Relaxed structures from a DFT study of the reaction As4(g) → As4* (adsorption of a growth species) on clean Si(001)-2×1, with its top layer of As

They can include metastable forms and reference structures, such as a clean host or a free molecule. Learned potentials proposed many of the starting structures, and made any amorphous part.

A slab (As16H32Si96), relaxed in r2SCAN+rVV10 with the first 64 atoms held:
144
Lattice="15.3748 0 0 0 15.3748 0 0 0 27.5" pbc="T T F"
H 1.922 0.789 6
H 5.766 0.789 6
H 9.609 0.789 6
H 13.453 0.789 6
H 1.922 3.055 6
H 5.766 3.055 6
H 9.609 3.055 6
H 13.453 3.055 6
H 1.922 4.633 6
H 5.766 4.633 6
H 9.609 4.633 6
H 13.453 4.633 6
H 1.922 6.899 6
H 5.766 6.899 6
H 9.609 6.899 6
H 13.453 6.899 6
H 1.922 8.476 6
H 5.766 8.476 6
H 9.609 8.476 6
H 13.453 8.476 6
H 1.922 10.742 6
H 5.766 10.742 6
H 9.609 10.742 6
H 13.453 10.742 6
H 1.922 12.32 6
H 5.766 12.32 6
H 9.609 12.32 6
H 13.453 12.32 6
H 1.922 14.586 6
H 5.766 14.586 6
H 9.609 14.586 6
H 13.453 14.586 6
Si 1.922 1.922 6.968
Si 5.766 1.922 6.968
Si 9.609 1.922 6.968
Si 13.453 1.922 6.968
Si 1.922 5.766 6.968
Si 5.766 5.766 6.968
Si 9.609 5.766 6.968
Si 13.453 5.766 6.968
Si 1.922 9.609 6.968
Si 5.766 9.609 6.968
Si 9.609 9.609 6.968
Si 13.453 9.609 6.968
Si 1.922 13.453 6.968
Si 5.766 13.453 6.968
Si 9.609 13.453 6.968
Si 13.453 13.453 6.968
Si 0 1.922 8.327
Si 3.844 1.922 8.327
Si 7.687 1.922 8.327
Si 11.531 1.922 8.327
Si 0 5.766 8.327
Si 3.844 5.766 8.327
Si 7.687 5.766 8.327
Si 11.531 5.766 8.327
Si 0 9.609 8.327
Si 3.844 9.609 8.327
Si 7.687 9.609 8.327
Si 11.531 9.609 8.327
Si 0 13.453 8.327
Si 3.844 13.453 8.327
Si 7.687 13.453 8.327
Si 11.531 13.453 8.327
Si 3.887 0 9.684
Si 7.644 0 9.684
Si 11.575 0 9.684
Si 15.332 0 9.684
Si 3.887 3.844 9.684
Si 7.644 3.844 9.684
Si 11.574 3.844 9.684
Si 15.331 3.844 9.684
Si 3.887 7.687 9.684
Si 7.644 7.687 9.684
Si 11.575 7.687 9.684
Si 15.332 7.687 9.684
Si 3.887 11.531 9.684
Si 7.644 11.531 9.684
Si 11.574 11.531 9.684
Si 15.331 11.531 9.684
Si 1.922 0 10.933
Si 9.61 0 10.933
Si 1.921 3.844 10.933
Si 9.609 3.844 10.933
Si 1.922 7.687 10.933
Si 9.61 7.687 10.933
Si 1.921 11.531 10.933
Si 9.609 11.531 10.933
Si 5.766 0 11.151
Si 13.453 0 11.151
Si 5.765 3.844 11.151
Si 13.453 3.844 11.151
Si 5.766 7.687 11.151
Si 13.453 7.687 11.151
Si 5.765 11.531 11.151
Si 13.453 11.531 11.151
Si 1.922 1.922 12.229
Si 9.609 1.922 12.229
Si 1.922 5.766 12.229
Si 9.609 5.766 12.229
Si 1.922 9.609 12.229
Si 9.609 9.609 12.229
Si 1.922 13.453 12.229
Si 9.609 13.453 12.229
Si 5.766 1.922 12.568
Si 13.453 1.922 12.568
Si 5.766 5.765 12.568
Si 13.453 5.766 12.568
Si 5.766 9.609 12.568
Si 13.453 9.609 12.568
Si 5.766 13.453 12.568
Si 13.453 13.453 12.568
Si 0.171 1.922 13.744
Si 3.672 1.922 13.744
Si 7.859 1.922 13.744
Si 11.36 1.922 13.744
Si 0.171 5.766 13.744
Si 3.672 5.765 13.744
Si 7.859 5.766 13.744
Si 11.36 5.765 13.744
Si 0.171 9.609 13.744
Si 3.672 9.609 13.744
Si 7.859 9.609 13.744
Si 11.36 9.609 13.744
Si 0.171 13.453 13.744
Si 3.672 13.453 13.744
Si 7.859 13.453 13.744
Si 11.36 13.453 13.744
As 0.645 0 15.171
As 3.201 0 15.172
As 8.332 0 15.171
As 10.888 0 15.172
As 0.644 3.844 15.172
As 3.2 3.844 15.172
As 8.331 3.844 15.172
As 10.887 3.844 15.171
As 0.645 7.687 15.171
As 3.201 7.687 15.172
As 8.332 7.687 15.171
As 10.888 7.687 15.172
As 0.643 11.531 15.172
As 3.199 11.531 15.171
As 8.331 11.531 15.172
As 10.887 11.531 15.171

A slab (As20H32Si96), relaxed in r2SCAN+rVV10 with the first 64 atoms held:
148
Lattice="15.3748 0 0 0 15.3748 0 0 0 27.5" pbc="T T F"
H 1.922 0.789 6
H 5.766 0.789 6
H 9.609 0.789 6
H 13.453 0.789 6
H 1.922 3.055 6
H 5.766 3.055 6
H 9.609 3.055 6
H 13.453 3.055 6
H 1.922 4.633 6
H 5.766 4.633 6
H 9.609 4.633 6
H 13.453 4.633 6
H 1.922 6.899 6
H 5.766 6.899 6
H 9.609 6.899 6
H 13.453 6.899 6
H 1.922 8.476 6
H 5.766 8.476 6
H 9.609 8.476 6
H 13.453 8.476 6
H 1.922 10.742 6
H 5.766 10.742 6
H 9.609 10.742 6
H 13.453 10.742 6
H 1.922 12.32 6
H 5.766 12.32 6
H 9.609 12.32 6
H 13.453 12.32 6
H 1.922 14.586 6
H 5.766 14.586 6
H 9.609 14.586 6
H 13.453 14.586 6
Si 1.922 1.922 6.968
Si 5.766 1.922 6.968
Si 9.609 1.922 6.968
Si 13.453 1.922 6.968
Si 1.922 5.766 6.968
Si 5.766 5.766 6.968
Si 9.609 5.766 6.968
Si 13.453 5.766 6.968
Si 1.922 9.609 6.968
Si 5.766 9.609 6.968
Si 9.609 9.609 6.968
Si 13.453 9.609 6.968
Si 1.922 13.453 6.968
Si 5.766 13.453 6.968
Si 9.609 13.453 6.968
Si 13.453 13.453 6.968
Si 0 1.922 8.327
Si 3.844 1.922 8.327
Si 7.687 1.922 8.327
Si 11.531 1.922 8.327
Si 0 5.766 8.327
Si 3.844 5.766 8.327
Si 7.687 5.766 8.327
Si 11.531 5.766 8.327
Si 0 9.609 8.327
Si 3.844 9.609 8.327
Si 7.687 9.609 8.327
Si 11.531 9.609 8.327
Si 0 13.453 8.327
Si 3.844 13.453 8.327
Si 7.687 13.453 8.327
Si 11.531 13.453 8.327
Si 3.888 0 9.685
Si 7.643 0 9.685
Si 11.572 -0.001 9.682
Si 15.334 -0.001 9.681
Si 3.887 3.844 9.685
Si 7.643 3.844 9.685
Si 11.573 3.844 9.683
Si 15.333 3.844 9.683
Si 3.888 7.687 9.685
Si 7.643 7.687 9.685
Si 11.572 7.689 9.681
Si 15.333 7.689 9.681
Si 3.887 11.531 9.685
Si 7.644 11.531 9.685
Si 11.574 11.531 9.684
Si 15.332 11.531 9.684
Si 1.923 0 10.933
Si 9.608 0 10.934
Si 1.923 3.843 10.935
Si 9.608 3.843 10.935
Si 1.922 7.688 10.932
Si 9.608 7.688 10.933
Si 1.923 11.531 10.935
Si 9.608 11.531 10.935
Si 13.453 3.844 11.147
Si 13.453 7.693 11.142
Si 13.453 15.37 11.142
Si 5.766 0.003 11.157
Si 5.765 3.843 11.156
Si 5.766 7.684 11.157
Si 5.765 11.531 11.154
Si 13.453 11.531 11.151
Si 1.923 1.92 12.232
Si 9.608 1.921 12.232
Si 1.922 5.767 12.23
Si 9.609 5.767 12.23
Si 1.923 9.608 12.231
Si 9.608 9.609 12.231
Si 1.922 13.453 12.231
Si 9.608 13.454 12.231
Si 5.765 1.925 12.579
Si 13.453 1.914 12.552
Si 5.766 5.762 12.577
Si 13.453 5.774 12.552
Si 5.766 9.608 12.571
Si 13.453 9.609 12.566
Si 5.765 13.454 12.572
Si 13.453 13.452 12.565
Si 0.161 1.917 13.732
Si 11.371 1.918 13.733
Si 0.161 5.771 13.732
Si 11.371 5.771 13.732
Si 0.17 9.609 13.744
Si 3.672 9.607 13.748
Si 7.859 9.608 13.748
Si 11.361 9.608 13.744
Si 0.169 13.453 13.743
Si 3.671 13.454 13.748
Si 7.859 13.454 13.748
Si 11.362 13.453 13.743
Si 3.669 1.923 13.753
Si 7.862 1.924 13.754
Si 3.668 5.764 13.75
Si 7.863 5.765 13.751
As 0.598 3.845 15.15
As 0.634 0.002 15.169
As 3.192 -0.001 15.178
As 8.339 0 15.179
As 10.898 0.002 15.169
As 3.148 3.845 15.172
As 8.383 3.847 15.173
As 10.934 3.845 15.15
As 0.638 7.685 15.17
As 3.196 7.686 15.177
As 8.335 7.686 15.177
As 10.894 7.685 15.17
As 0.641 11.531 15.171
As 3.198 11.531 15.174
As 8.333 11.531 15.174
As 10.89 11.531 15.171
As 5.769 2.328 17.126
As 5.75 4.744 17.391
As 4.523 3.341 18.939
As 6.968 3.357 18.963

A slab (As20H32Si96), relaxed in r2SCAN+rVV10 with the first 64 atoms held:
148
Lattice="15.3748 0 0 0 15.3748 0 0 0 27.5" pbc="T T F"
H 1.922 0.789 6
H 5.766 0.789 6
H 9.609 0.789 6
H 13.453 0.789 6
H 1.922 3.055 6
H 5.766 3.055 6
H 9.609 3.055 6
H 13.453 3.055 6
H 1.922 4.633 6
H 5.766 4.633 6
H 9.609 4.633 6
H 13.453 4.633 6
H 1.922 6.899 6
H 5.766 6.899 6
H 9.609 6.899 6
H 13.453 6.899 6
H 1.922 8.476 6
H 5.766 8.476 6
H 9.609 8.476 6
H 13.453 8.476 6
H 1.922 10.742 6
H 5.766 10.742 6
H 9.609 10.742 6
H 13.453 10.742 6
H 1.922 12.32 6
H 5.766 12.32 6
H 9.609 12.32 6
H 13.453 12.32 6
H 1.922 14.586 6
H 5.766 14.586 6
H 9.609 14.586 6
H 13.453 14.586 6
Si 1.922 1.922 6.968
Si 5.766 1.922 6.968
Si 9.609 1.922 6.968
Si 13.453 1.922 6.968
Si 1.922 5.766 6.968
Si 5.766 5.766 6.968
Si 9.609 5.766 6.968
Si 13.453 5.766 6.968
Si 1.922 9.609 6.968
Si 5.766 9.609 6.968
Si 9.609 9.609 6.968
Si 13.453 9.609 6.968
Si 1.922 13.453 6.968
Si 5.766 13.453 6.968
Si 9.609 13.453 6.968
Si 13.453 13.453 6.968
Si 0 1.922 8.327
Si 3.844 1.922 8.327
Si 7.687 1.922 8.327
Si 11.531 1.922 8.327
Si 0 5.766 8.327
Si 3.844 5.766 8.327
Si 7.687 5.766 8.327
Si 11.531 5.766 8.327
Si 0 9.609 8.327
Si 3.844 9.609 8.327
Si 7.687 9.609 8.327
Si 11.531 9.609 8.327
Si 0 13.453 8.327
Si 3.844 13.453 8.327
Si 7.687 13.453 8.327
Si 11.531 13.453 8.327
Si 3.888 0 9.685
Si 7.643 0 9.685
Si 11.573 0.001 9.681
Si 15.333 0.001 9.681
Si 3.887 3.844 9.684
Si 7.644 3.844 9.684
Si 11.574 3.843 9.684
Si 15.332 3.843 9.684
Si 3.888 7.688 9.685
Si 7.643 7.688 9.685
Si 11.572 7.686 9.682
Si 15.334 7.686 9.682
Si 3.888 11.531 9.685
Si 7.644 11.531 9.685
Si 11.573 11.531 9.683
Si 15.333 11.531 9.683
Si 1.923 0 10.933
Si 9.609 0 10.933
Si 1.923 3.843 10.935
Si 9.609 3.843 10.935
Si 1.923 7.688 10.934
Si 9.608 7.688 10.934
Si 1.923 11.53 10.935
Si 9.608 11.53 10.935
Si 13.453 0.005 11.142
Si 13.453 7.683 11.143
Si 13.453 11.532 11.146
Si 5.766 3.844 11.154
Si 13.453 3.843 11.15
Si 5.765 7.691 11.157
Si 5.766 11.53 11.156
Si 5.766 15.372 11.156
Si 1.923 1.921 12.231
Si 9.608 1.921 12.231
Si 1.922 5.766 12.231
Si 9.609 5.766 12.231
Si 1.923 9.608 12.233
Si 9.608 9.608 12.233
Si 1.921 13.454 12.23
Si 9.61 13.454 12.23
Si 5.766 1.921 12.571
Si 13.453 1.922 12.566
Si 5.765 5.766 12.571
Si 13.453 5.765 12.564
Si 5.766 9.612 12.58
Si 13.453 9.602 12.553
Si 5.766 13.449 12.577
Si 13.453 13.461 12.552
Si 0.17 1.921 13.744
Si 3.672 1.92 13.748
Si 7.859 1.921 13.748
Si 11.361 1.921 13.744
Si 0.169 5.765 13.743
Si 3.672 5.765 13.748
Si 7.859 5.765 13.748
Si 11.362 5.765 13.743
Si 0.16 9.606 13.733
Si 11.371 9.605 13.733
Si 0.161 13.458 13.733
Si 7.863 13.453 13.75
Si 11.37 13.458 13.733
Si 3.669 9.61 13.756
Si 7.862 9.611 13.756
Si 3.668 13.452 13.75
As 8.335 -0.001 15.176
As 0.64 3.844 15.171
As 3.198 3.843 15.174
As 8.334 3.843 15.174
As 10.891 3.843 15.171
As 0.631 7.689 15.169
As 3.188 7.686 15.178
As 8.342 7.686 15.178
As 10.9 7.689 15.168
As 0.598 11.533 15.152
As 3.15 11.534 15.172
As 8.381 11.534 15.171
As 10.933 11.533 15.152
As 0.637 15.372 15.17
As 3.196 15.373 15.177
As 10.894 15.372 15.17
As 5.769 9.865 17.104
As 5.766 12.275 17.417
As 6.998 10.853 18.943
As 4.553 10.848 18.954
